Computed properties of ZrAgPb (I4/mmm)

This crystal was derived from ZrCuGe (I4/mmm; itself a constructed crystal) by replacing Cu by Ag, then replacing Ge by Pb.

r2SCAN: meta-GGA DFT (VASP), gave the structure
PBEsol: plane-wave DFT (VASP), relaxed for itself
MACE-MPA-0: machine-learned potential, relaxed for itself

Computing times, on virtual CPUs of a shared Intel Xeon server
Method | k-points | One run
r2SCAN (VASP) | 10×10×10 | not given
r2SCAN (GPAW) | 10×10×10 | 10 min on 8 CPUs
PBEsol (VASP) | 10×10×10 | not given
SCAN (VASP) | 10×10×10 | not given
OFR2 (VASP) | 10×10×10 | not given
MACE-MPA-0 | n/a | under 1 s on 1 CPU
One run is the wall time to compute the 6-atom cell from scratch, at fixed geometry with those k-points, plus any analysis of its bands, orbitals and charges, which differs between methods.

The density of states is a broadened average over interpolated bands, and can be 20% or more from the value at the Fermi level itself.

{"space_group": "I4/mmm (No. 139)", "abc_angstrom": [4.181, 4.181, 15.227], "angles": [90, 90, 90], "sites": [["Ag", "4c", 0, 0.5, 0], ["Pb", "4e", 0, 0, 0.3581], ["Zr", "4e", 0, 0, 0.1629]]}

At 0 K, MACE-MPA-0 finds a vibration that is very soft or unstable.

Property | Method and value
Formation energy (eV/atom) | r2SCAN gives −0.144, PBEsol gives −0.125, MACE-MPA-0 gives −0.050
Volume per atom (Å³) | r2SCAN gives 22.19, PBEsol gives 21.47, MACE-MPA-0 gives 22.56
Bulk modulus (GPa) | MACE-MPA-0 gives 94
Density of states at E_F (states/eV per atom) | r2SCAN gives 0.32, PBEsol gives 0.35

It has no band gap in r2SCAN, and the states at the Fermi level are mainly Zr d.